Relaxed structures from a DFT study of the Σ67 (972)[-111] symmetric tilt grain boundary in fcc Ir

They can include metastable forms and reference structures, such as a clean host or a free molecule. Learned potentials proposed many of the starting structures, and made any amorphous part.

One form of the boundary (Ir144), relaxed in r2SCAN:
144
Lattice="6.6597 0 0 2.2199 12.8486 0 0 0 24.6362" pbc="T T T"
Ir 4.44 5.132 0.109
Ir 4.445 12.324 0.264
Ir 2.22 6.661 0.4
Ir 6.664 1.014 0.559
Ir 6.658 8.204 0.706
Ir 4.431 2.555 0.866
Ir 4.449 9.739 1.11
Ir 2.219 4.081 1.274
Ir 2.238 11.278 1.437
Ir 6.657 5.597 1.615
Ir 6.677 12.802 1.737
Ir 4.434 7.159 1.886
Ir 2.19 1.515 2.016
Ir 2.21 8.714 2.145
Ir 6.647 3.016 2.447
Ir 6.677 10.21 2.61
Ir 4.45 4.527 2.801
Ir 2.218 6.057 3.048
Ir 4.47 11.721 2.952
Ir 6.66 0.436 3.198
Ir 6.63 7.639 3.313
Ir 4.39 1.972 3.424
Ir 4.468 9.181 3.778
Ir 2.234 3.514 3.971
Ir 2.259 10.691 4.148
Ir 6.63 4.935 4.395
Ir 4.435 6.573 4.515
Ir 6.666 12.181 4.452
Ir 2.25 0.919 4.58
Ir 2.21 8.111 4.632
Ir 4.831 1.604 5.826
Ir 0.558 2.609 5.826
Ir 4.389 4.172 5.826
Ir 2.205 5.612 5.826
Ir 6.668 7.179 5.826
Ir 6.947 9.816 5.826
Ir 4.499 11.094 5.826
Ir 2.339 12.773 5.826
Ir 2.21 8.111 7.02
Ir 2.25 0.919 7.071
Ir 4.435 6.573 7.136
Ir 6.666 12.181 7.199
Ir 6.63 4.935 7.256
Ir 2.259 10.691 7.503
Ir 2.234 3.514 7.68
Ir 4.468 9.181 7.873
Ir 4.39 1.972 8.227
Ir 6.63 7.639 8.339
Ir 6.66 0.436 8.453
Ir 2.218 6.057 8.603
Ir 4.47 11.721 8.699
Ir 4.45 4.527 8.85
Ir 6.677 10.21 9.041
Ir 6.647 3.016 9.204
Ir 2.21 8.714 9.506
Ir 2.19 1.515 9.635
Ir 4.434 7.159 9.765
Ir 6.677 12.802 9.915
Ir 6.657 5.597 10.037
Ir 2.238 11.278 10.215
Ir 2.219 4.081 10.378
Ir 4.449 9.739 10.541
Ir 4.431 2.555 10.785
Ir 6.658 8.204 10.945
Ir 6.664 1.014 11.092
Ir 2.22 6.661 11.251
Ir 4.445 12.324 11.388
Ir 4.44 5.132 11.542
Ir 6.666 10.791 11.69
Ir 6.66 3.592 11.852
Ir 2.22 9.256 12.117
Ir 2.214 2.058 12.28
Ir 4.44 7.717 12.427
Ir 4.434 0.525 12.582
Ir 6.66 6.188 12.718
Ir 2.216 11.835 12.877
Ir 2.222 4.644 13.025
Ir 4.448 10.293 13.185
Ir 4.43 3.109 13.428
Ir 6.66 8.767 13.592
Ir 6.642 1.571 13.755
Ir 2.223 7.252 13.933
Ir 2.203 0.046 14.055
Ir 4.445 5.689 14.204
Ir 6.689 11.334 14.334
Ir 6.669 4.135 14.463
Ir 2.232 9.833 14.765
Ir 2.203 2.639 14.928
Ir 4.43 8.322 15.119
Ir 4.41 1.128 15.271
Ir 6.662 6.792 15.366
Ir 2.22 12.413 15.517
Ir 2.25 5.21 15.631
Ir 4.49 10.876 15.742
Ir 4.411 3.668 16.096
Ir 6.645 9.334 16.29
Ir 6.621 2.157 16.466
Ir 2.25 7.913 16.713
Ir 2.214 0.667 16.77
Ir 4.444 6.276 16.833
Ir 6.669 4.737 16.95
Ir 6.63 11.929 16.899
Ir 6.541 0.076 18.144
Ir 4.381 1.754 18.144
Ir 1.932 3.032 18.144
Ir 2.211 5.67 18.144
Ir 6.675 7.236 18.144
Ir 4.491 8.677 18.144
Ir 8.322 10.24 18.144
Ir 4.049 11.244 18.144
Ir 6.669 4.737 19.338
Ir 6.63 11.929 19.389
Ir 2.214 0.667 19.518
Ir 4.444 6.276 19.454
Ir 2.25 7.913 19.574
Ir 6.621 2.157 19.821
Ir 6.645 9.334 19.998
Ir 4.411 3.668 20.191
Ir 4.49 10.876 20.545
Ir 2.25 5.21 20.657
Ir 2.22 12.413 20.771
Ir 6.662 6.792 20.921
Ir 4.41 1.128 21.017
Ir 4.43 8.322 21.168
Ir 2.203 2.639 21.359
Ir 2.232 9.833 21.523
Ir 6.669 4.135 21.824
Ir 6.689 11.334 21.953
Ir 4.445 5.689 22.083
Ir 2.203 0.046 22.233
Ir 2.223 7.252 22.355
Ir 6.642 1.571 22.533
Ir 6.66 8.767 22.696
Ir 4.43 3.109 22.859
Ir 4.448 10.293 23.103
Ir 2.222 4.644 23.263
Ir 2.216 11.835 23.41
Ir 6.66 6.188 23.569
Ir 4.434 0.525 23.706
Ir 4.44 7.717 23.86
Ir 2.214 2.058 24.008
Ir 2.22 9.256 24.17
Ir 6.66 3.592 24.435
Ir 6.666 10.791 24.598

One form of the boundary (Ir144), relaxed in r2SCAN:
144
Lattice="6.6597 0 0 2.2199 12.8486 0 0 0 24.6902" pbc="T T T"
Ir 5.542 6.808 0.063
Ir 3.332 1.145 0.232
Ir 3.32 8.337 0.366
Ir 1.105 2.698 0.537
Ir 7.774 9.883 0.793
Ir 5.55 4.228 0.935
Ir 5.555 11.423 1.11
Ir 3.331 5.759 1.263
Ir 1.117 0.1 1.418
Ir 7.763 7.299 1.551
Ir 5.547 1.649 1.702
Ir 5.54 8.855 1.827
Ir 3.33 3.173 2.094
Ir 3.331 10.363 2.271
Ir 1.121 4.704 2.418
Ir 7.767 11.873 2.601
Ir 5.544 6.21 2.717
Ir 3.336 0.592 2.91
Ir 3.296 7.804 3.021
Ir 1.099 2.157 3.157
Ir 7.775 9.312 3.474
Ir 5.572 3.634 3.591
Ir 5.573 10.801 3.802
Ir 3.342 5.134 3.969
Ir 3.327 12.313 4.077
Ir 7.75 6.7 4.183
Ir 5.565 1.055 4.304
Ir 5.536 8.239 4.353
Ir 3.373 2.614 4.765
Ir 3.347 9.774 4.965
Ir 1.108 4.14 5.194
Ir 5.546 5.552 5.515
Ir 5.559 12.839 5.54
Ir 1.168 1.531 5.615
Ir 3.336 7.199 5.557
Ir 7.73 11.126 5.568
Ir 5.608 7.956 6.728
Ir 5.556 0.774 6.786
Ir 3.291 4.702 6.775
Ir 1.119 6.415 6.803
Ir 3.326 11.977 6.828
Ir 5.548 10.564 7.149
Ir 5.567 3.35 7.378
Ir 7.813 9.038 7.578
Ir 1.097 1.815 7.99
Ir 3.345 7.479 8.039
Ir 3.31 0.276 8.16
Ir 5.547 5.888 8.266
Ir 7.782 11.558 8.374
Ir 1.133 4.377 8.541
Ir 3.352 10.058 8.752
Ir 3.335 2.888 8.869
Ir 5.539 8.581 9.186
Ir 5.516 1.38 9.322
Ir 7.776 7.017 9.433
Ir 3.324 12.634 9.626
Ir 3.327 5.449 9.742
Ir 5.561 11.128 9.925
Ir 5.551 3.939 10.072
Ir 7.77 9.597 10.249
Ir 1.1 2.43 10.516
Ir 3.328 8.073 10.641
Ir 3.323 0.874 10.792
Ir 5.556 6.524 10.925
Ir 7.771 12.184 11.08
Ir 1.115 4.998 11.233
Ir 3.33 10.653 11.408
Ir 3.334 3.458 11.55
Ir 5.545 9.122 11.806
Ir 5.54 1.913 11.977
Ir 7.772 7.569 12.111
Ir 1.103 0.384 12.28
Ir 3.337 6.041 12.408
Ir 5.547 11.704 12.577
Ir 5.559 4.512 12.711
Ir 7.774 10.151 12.882
Ir 1.106 2.966 13.138
Ir 3.33 8.62 13.28
Ir 3.325 1.426 13.455
Ir 5.549 7.089 13.608
Ir 7.763 12.748 13.763
Ir 1.116 5.55 13.896
Ir 3.332 11.2 14.047
Ir 3.34 3.994 14.172
Ir 5.549 9.676 14.439
Ir 5.549 2.485 14.616
Ir 7.759 8.145 14.763
Ir 1.112 0.976 14.946
Ir 3.336 6.638 15.062
Ir 5.543 12.256 15.255
Ir 5.584 5.044 15.366
Ir 7.781 10.691 15.502
Ir 1.104 3.537 15.819
Ir 3.308 9.215 15.936
Ir 3.307 2.048 16.147
Ir 5.538 7.715 16.314
Ir 5.553 0.536 16.422
Ir 1.13 6.148 16.528
Ir 3.315 11.794 16.65
Ir 3.343 4.61 16.698
Ir 5.507 10.235 17.111
Ir 5.533 3.074 17.31
Ir 7.772 8.709 17.539
Ir 3.32 0.01 17.885
Ir 1.149 1.723 17.913
Ir 5.543 5.65 17.902
Ir 3.334 7.296 17.86
Ir 7.711 11.317 17.96
Ir 3.271 4.893 19.073
Ir 7.76 6.434 19.148
Ir 5.589 8.147 19.12
Ir 3.323 12.074 19.131
Ir 5.554 0.872 19.173
Ir 3.332 2.284 19.494
Ir 3.313 9.499 19.723
Ir 1.067 3.81 19.923
Ir 7.783 11.034 20.335
Ir 5.534 5.37 20.384
Ir 5.57 12.573 20.505
Ir 3.333 6.96 20.611
Ir 1.098 1.291 20.719
Ir 7.746 8.472 20.887
Ir 5.528 2.79 21.097
Ir 5.544 9.961 21.214
Ir 3.341 4.267 21.531
Ir 3.364 11.469 21.667
Ir 1.104 5.832 21.778
Ir 5.556 0.214 21.971
Ir 5.552 7.4 22.087
Ir 3.319 1.721 22.27
Ir 3.329 8.91 22.417
Ir 1.11 3.252 22.595
Ir 7.78 10.418 22.861
Ir 5.552 4.775 22.986
Ir 5.556 11.974 23.137
Ir 3.323 6.324 23.27
Ir 1.109 0.665 23.425
Ir 7.765 7.85 23.578
Ir 5.549 2.196 23.753
Ir 5.546 9.39 23.895
Ir 3.334 3.727 24.151
Ir 3.339 10.936 24.322
Ir 1.108 5.28 24.456
Ir 7.777 12.465 24.625

One form of the boundary (Ir144), relaxed in r2SCAN:
144
Lattice="6.6597 0 0 2.2199 12.8486 0 0 0 24.703" pbc="T T T"
Ir 5.588 10.45 0.083
Ir 3.362 4.777 0.213
Ir 3.361 11.977 0.369
Ir 1.144 6.336 0.583
Ir 5.586 0.678 0.791
Ir 5.588 7.881 0.942
Ir 3.359 2.205 1.107
Ir 3.373 9.402 1.267
Ir 1.139 3.736 1.39
Ir 7.81 10.946 1.562
Ir 5.569 5.3 1.681
Ir 5.578 12.473 1.916
Ir 3.366 6.813 2.095
Ir 1.146 1.138 2.257
Ir 7.818 8.351 2.428
Ir 5.572 2.662 2.574
Ir 5.584 9.888 2.767
Ir 3.356 4.238 2.871
Ir 3.348 11.444 3.041
Ir 1.116 5.8 3.138
Ir 5.594 0.091 3.46
Ir 5.602 7.292 3.594
Ir 3.393 1.58 3.806
Ir 3.371 8.774 3.947
Ir 1.112 3.092 4.024
Ir 7.795 10.362 4.192
Ir 5.591 4.7 4.252
Ir 5.585 11.898 4.614
Ir 3.453 6.257 4.807
Ir 1.175 0.565 4.967
Ir 7.771 7.76 5.209
Ir 5.562 9.264 5.448
Ir 5.53 1.856 5.504
Ir 3.366 3.623 5.47
Ir 3.371 10.838 5.545
Ir 1.238 5.137 5.554
Ir 3.266 1.032 6.682
Ir 1.112 2.71 6.741
Ir 5.586 4.307 6.704
Ir 7.772 9.993 6.73
Ir 3.317 8.393 6.781
Ir 5.498 6.929 7.136
Ir 7.742 12.56 7.4
Ir 1.055 5.373 7.892
Ir 3.302 11.035 7.941
Ir 3.298 3.797 8.031
Ir 5.521 9.491 8.109
Ir 5.511 2.244 8.245
Ir 7.748 7.934 8.369
Ir 1.108 0.73 8.573
Ir 3.314 6.418 8.744
Ir 5.529 12.109 8.853
Ir 5.483 4.93 9.201
Ir 7.719 10.589 9.286
Ir 1.082 3.323 9.482
Ir 3.301 8.993 9.591
Ir 3.297 1.801 9.766
Ir 5.527 7.501 9.912
Ir 5.516 0.3 10.075
Ir 1.07 5.978 10.357
Ir 3.302 11.627 10.503
Ir 3.276 4.421 10.649
Ir 5.525 10.089 10.763
Ir 5.513 2.881 10.935
Ir 7.745 8.553 11.077
Ir 1.079 1.341 11.26
Ir 3.297 7.01 11.41
Ir 5.517 12.666 11.612
Ir 5.503 5.482 11.812
Ir 7.733 11.127 11.966
Ir 1.064 3.925 12.133
Ir 3.302 9.596 12.258
Ir 3.291 2.399 12.435
Ir 5.517 8.072 12.564
Ir 5.519 0.872 12.721
Ir 7.736 6.512 12.935
Ir 3.294 12.17 13.142
Ir 3.292 4.968 13.293
Ir 5.52 10.644 13.459
Ir 5.507 3.447 13.618
Ir 7.741 9.112 13.741
Ir 1.07 1.903 13.914
Ir 3.311 7.548 14.033
Ir 3.301 0.375 14.267
Ir 5.514 6.036 14.447
Ir 7.734 11.711 14.609
Ir 1.062 4.498 14.779
Ir 3.308 10.187 14.926
Ir 3.295 2.96 15.119
Ir 5.523 8.611 15.223
Ir 5.532 1.404 15.392
Ir 7.763 7.048 15.49
Ir 3.285 12.758 15.811
Ir 3.278 5.557 15.945
Ir 5.487 11.268 16.158
Ir 5.509 4.074 16.298
Ir 7.767 9.757 16.376
Ir 1.085 2.486 16.544
Ir 3.289 8.148 16.603
Ir 3.295 0.951 16.965
Ir 5.427 6.592 17.158
Ir 7.705 12.283 17.318
Ir 1.109 5.088 17.561
Ir 3.318 3.585 17.799
Ir 5.514 9.225 17.822
Ir 5.509 2.011 17.896
Ir 7.641 7.712 17.905
Ir 3.349 10.993 17.856
Ir 5.613 11.817 19.033
Ir 1.108 2.856 19.081
Ir 5.563 4.456 19.132
Ir 3.293 8.541 19.055
Ir 7.768 10.139 19.093
Ir 3.382 5.92 19.488
Ir 1.138 0.289 19.752
Ir 7.825 7.476 20.243
Ir 5.578 1.814 20.293
Ir 5.582 9.052 20.382
Ir 3.359 3.358 20.461
Ir 3.368 10.604 20.596
Ir 1.131 4.915 20.72
Ir 7.772 12.119 20.925
Ir 5.566 6.43 21.096
Ir 3.351 0.739 21.205
Ir 1.16 2.26 21.638
Ir 3.396 7.919 21.553
Ir 7.797 9.526 21.834
Ir 5.578 3.855 21.943
Ir 5.582 11.048 22.117
Ir 3.353 5.348 22.264
Ir 3.364 12.549 22.427
Ir 7.81 6.87 22.708
Ir 5.577 1.221 22.854
Ir 5.603 8.428 23.001
Ir 3.355 2.759 23.114
Ir 3.367 9.968 23.287
Ir 1.134 4.296 23.429
Ir 7.801 11.507 23.611
Ir 5.583 5.838 23.762
Ir 3.362 0.183 23.964
Ir 3.377 7.366 24.163
Ir 1.147 1.722 24.318
Ir 7.815 8.924 24.484
Ir 5.578 3.252 24.609

The cleaved cell (Ir144), relaxed in r2SCAN:
144
Lattice="6.6597 0 0 2.2199 12.8486 0 0 0 37.6902" pbc="T T F"
Ir 5.651 7.963 6.963
Ir 5.642 0.762 7.134
Ir 1.136 6.467 7.275
Ir 3.362 12.121 7.443
Ir 3.319 4.926 7.556
Ir 5.51 10.525 7.686
Ir 5.534 3.308 7.853
Ir 7.773 8.995 8.007
Ir 1.112 1.801 8.176
Ir 3.36 7.47 8.258
Ir 3.355 0.264 8.414
Ir 5.547 5.872 8.521
Ir 7.758 11.537 8.708
Ir 1.109 4.362 8.877
Ir 3.307 10.035 9.04
Ir 3.299 2.866 9.196
Ir 5.524 8.546 9.457
Ir 5.523 1.358 9.625
Ir 7.77 7.006 9.811
Ir 3.335 12.671 9.978
Ir 3.328 5.476 10.117
Ir 5.557 11.145 10.292
Ir 5.554 3.95 10.438
Ir 7.778 9.605 10.61
Ir 1.115 2.421 10.801
Ir 3.34 8.071 10.948
Ir 3.337 0.873 11.11
Ir 5.552 6.526 11.263
Ir 7.771 12.186 11.433
Ir 1.107 4.998 11.583
Ir 3.317 10.655 11.731
Ir 3.328 3.453 11.883
Ir 5.541 9.116 12.087
Ir 5.54 1.91 12.267
Ir 7.767 7.565 12.424
Ir 1.104 0.378 12.593
Ir 3.334 6.035 12.735
Ir 5.545 11.69 12.911
Ir 5.555 4.496 13.047
Ir 7.763 10.138 13.225
Ir 1.102 2.951 13.43
Ir 3.323 8.614 13.587
Ir 3.322 1.422 13.761
Ir 5.55 7.089 13.926
Ir 7.769 12.75 14.088
Ir 1.119 5.55 14.238
Ir 3.337 11.2 14.376
Ir 3.338 3.993 14.506
Ir 5.551 9.672 14.764
Ir 5.558 2.486 14.938
Ir 7.759 8.146 15.098
Ir 1.116 0.979 15.282
Ir 3.339 6.645 15.408
Ir 5.542 12.257 15.585
Ir 5.58 5.043 15.698
Ir 7.783 10.691 15.834
Ir 1.106 3.538 16.139
Ir 3.308 9.214 16.259
Ir 3.31 2.048 16.46
Ir 5.537 7.716 16.631
Ir 5.55 0.541 16.744
Ir 1.126 6.15 16.857
Ir 3.344 4.605 17.029
Ir 3.309 11.796 16.974
Ir 5.498 10.233 17.451
Ir 5.533 3.076 17.632
Ir 7.767 8.714 17.877
Ir 3.319 0.017 18.21
Ir 1.149 1.726 18.234
Ir 5.539 5.654 18.234
Ir 3.334 7.306 18.192
Ir 7.7 11.324 18.289
Ir 3.26 4.899 19.401
Ir 5.554 0.881 19.498
Ir 7.759 6.442 19.481
Ir 5.589 8.15 19.456
Ir 3.319 12.078 19.456
Ir 3.327 2.289 19.813
Ir 3.313 9.5 20.059
Ir 1.058 3.809 20.239
Ir 5.529 5.372 20.716
Ir 7.783 11.029 20.661
Ir 5.566 12.574 20.833
Ir 3.33 6.965 20.946
Ir 1.098 1.292 21.059
Ir 7.75 8.472 21.23
Ir 5.528 2.79 21.431
Ir 5.546 9.962 21.551
Ir 3.343 4.267 21.857
Ir 3.361 11.468 21.992
Ir 1.102 5.833 22.105
Ir 5.559 0.221 22.282
Ir 5.556 7.403 22.408
Ir 3.319 1.722 22.592
Ir 3.338 8.911 22.752
Ir 1.111 3.248 22.926
Ir 7.778 10.418 23.184
Ir 5.556 4.776 23.314
Ir 5.559 11.974 23.452
Ir 3.329 6.326 23.602
Ir 1.11 0.665 23.764
Ir 7.762 7.846 23.929
Ir 5.543 2.189 24.104
Ir 5.542 9.375 24.26
Ir 3.324 3.714 24.465
Ir 3.335 10.92 24.643
Ir 1.105 5.265 24.779
Ir 7.774 12.459 24.955
Ir 5.544 6.802 25.097
Ir 3.328 1.14 25.267
Ir 3.32 8.335 25.423
Ir 1.101 2.692 25.603
Ir 7.767 9.878 25.807
Ir 5.537 4.231 25.959
Ir 5.546 11.423 26.107
Ir 3.332 5.762 26.258
Ir 1.112 0.101 26.427
Ir 7.777 7.298 26.58
Ir 5.56 1.647 26.742
Ir 5.555 8.845 26.889
Ir 3.339 3.18 27.08
Ir 3.334 10.375 27.252
Ir 1.118 4.72 27.398
Ir 7.768 11.901 27.573
Ir 5.555 6.247 27.712
Ir 3.33 0.582 27.879
Ir 3.303 7.782 28.065
Ir 1.085 2.122 28.233
Ir 7.739 9.29 28.494
Ir 5.527 3.61 28.65
Ir 5.549 10.787 28.814
Ir 3.318 5.113 28.982
Ir 3.327 12.297 29.169
Ir 7.795 6.689 29.276
Ir 5.579 1.045 29.432
Ir 5.552 8.225 29.514
Ir 3.333 2.571 29.683
Ir 3.314 9.732 29.838
Ir 1.07 4.1 30.004
Ir 7.759 11.351 30.134
Ir 5.582 5.697 30.248
Ir 3.356 0.043 30.416
Ir 3.422 7.186 30.556
Ir 1.211 1.539 30.728

The cleaved cell (Ir144), relaxed in r2SCAN:
144
Lattice="6.6597 0 0 2.2199 12.8486 0 0 0 37.6902" pbc="T T F"
Ir 5.648 7.974 6.435
Ir 1.142 6.48 6.74
Ir 3.411 12.085 6.935
Ir 3.319 4.936 7.029
Ir 5.548 10.547 7.192
Ir 5.556 3.366 7.357
Ir 7.752 9.027 7.471
Ir 1.082 1.783 7.654
Ir 3.359 7.479 7.731
Ir 3.323 0.264 7.974
Ir 5.545 5.902 8.006
Ir 7.779 11.587 8.217
Ir 1.117 4.365 8.329
Ir 3.299 10.027 8.5
Ir 3.313 2.859 8.669
Ir 5.526 8.537 8.934
Ir 5.505 1.343 9.003
Ir 7.771 7.015 9.274
Ir 3.308 12.688 9.427
Ir 3.326 5.482 9.591
Ir 5.559 11.146 9.779
Ir 5.542 3.941 9.894
Ir 7.777 9.615 10.083
Ir 1.106 2.428 10.262
Ir 3.337 8.078 10.422
Ir 3.332 0.881 10.591
Ir 5.552 6.536 10.742
Ir 7.782 12.203 10.893
Ir 1.102 5.002 11.043
Ir 3.315 10.658 11.204
Ir 3.327 3.462 11.359
Ir 5.534 9.125 11.561
Ir 5.538 1.917 11.74
Ir 7.766 7.581 11.882
Ir 1.096 0.387 12.063
Ir 3.333 6.042 12.204
Ir 5.537 11.696 12.385
Ir 5.551 4.503 12.505
Ir 7.757 10.149 12.697
Ir 1.103 2.959 12.882
Ir 3.324 8.62 13.061
Ir 3.316 1.428 13.23
Ir 5.548 7.091 13.4
Ir 7.764 12.751 13.552
Ir 1.114 5.556 13.703
Ir 3.33 11.208 13.849
Ir 3.331 4.002 13.975
Ir 5.55 9.679 14.236
Ir 5.555 2.488 14.386
Ir 7.756 8.152 14.564
Ir 1.115 0.985 14.753
Ir 3.334 6.654 14.876
Ir 5.54 12.262 15.056
Ir 5.579 5.052 15.167
Ir 7.781 10.7 15.304
Ir 1.103 3.542 15.609
Ir 3.307 9.22 15.731
Ir 3.306 2.054 15.932
Ir 5.536 7.721 16.1
Ir 5.544 0.545 16.209
Ir 1.125 6.155 16.322
Ir 3.307 11.803 16.445
Ir 3.34 4.612 16.497
Ir 5.494 10.239 16.926
Ir 5.537 3.08 17.083
Ir 7.765 8.719 17.348
Ir 3.319 0.023 17.683
Ir 1.149 1.736 17.705
Ir 5.535 5.657 17.701
Ir 3.331 7.307 17.663
Ir 7.699 11.331 17.759
Ir 3.265 4.899 18.873
Ir 5.593 8.153 18.922
Ir 3.318 12.076 18.925
Ir 5.554 0.892 18.96
Ir 7.758 6.438 18.95
Ir 3.326 2.29 19.291
Ir 3.316 9.497 19.525
Ir 1.065 3.81 19.718
Ir 7.785 11.021 20.13
Ir 5.533 5.371 20.181
Ir 5.567 12.573 20.305
Ir 3.333 6.962 20.419
Ir 1.098 1.29 20.524
Ir 7.752 8.468 20.703
Ir 5.528 2.79 20.896
Ir 5.547 9.959 21.024
Ir 3.341 4.265 21.33
Ir 3.36 11.466 21.464
Ir 1.101 5.83 21.577
Ir 5.562 0.215 21.751
Ir 5.557 7.401 21.882
Ir 3.32 1.717 22.072
Ir 3.341 8.907 22.227
Ir 1.113 3.246 22.409
Ir 7.781 10.415 22.658
Ir 5.555 4.776 22.783
Ir 5.558 11.972 22.922
Ir 3.331 6.322 23.073
Ir 1.107 0.66 23.234
Ir 7.765 7.847 23.4
Ir 5.542 2.194 23.554
Ir 5.546 9.374 23.735
Ir 3.329 3.711 23.941
Ir 3.339 10.919 24.116
Ir 1.107 5.264 24.248
Ir 7.777 12.463 24.415
Ir 5.546 6.805 24.574
Ir 3.329 1.141 24.733
Ir 3.322 8.329 24.899
Ir 1.095 2.687 25.059
Ir 7.778 9.869 25.287
Ir 5.53 4.226 25.42
Ir 5.553 11.426 25.575
Ir 3.325 5.753 25.741
Ir 1.117 0.098 25.902
Ir 7.781 7.283 26.038
Ir 5.565 1.634 26.221
Ir 5.562 8.851 26.369
Ir 3.335 3.174 26.573
Ir 3.346 10.379 26.734
Ir 1.109 4.713 26.873
Ir 7.765 11.882 27.032
Ir 5.554 6.245 27.183
Ir 3.333 0.581 27.363
Ir 3.304 7.78 27.535
Ir 1.089 2.12 27.687
Ir 7.744 9.299 27.985
Ir 5.538 3.624 28.082
Ir 5.574 10.797 28.3
Ir 3.309 5.103 28.485
Ir 3.393 12.301 28.588
Ir 7.794 6.674 28.745
Ir 5.535 1.089 28.867
Ir 5.562 8.216 28.987
Ir 3.265 2.574 29.18
Ir 3.32 9.732 29.311
Ir 1.066 4.078 29.485
Ir 5.573 5.693 29.716
Ir 7.831 11.352 29.65
Ir 3.358 0.103 29.982
Ir 3.425 7.195 30.027
Ir 1.092 1.472 30.268
Ir 5.74 0.365 31.255
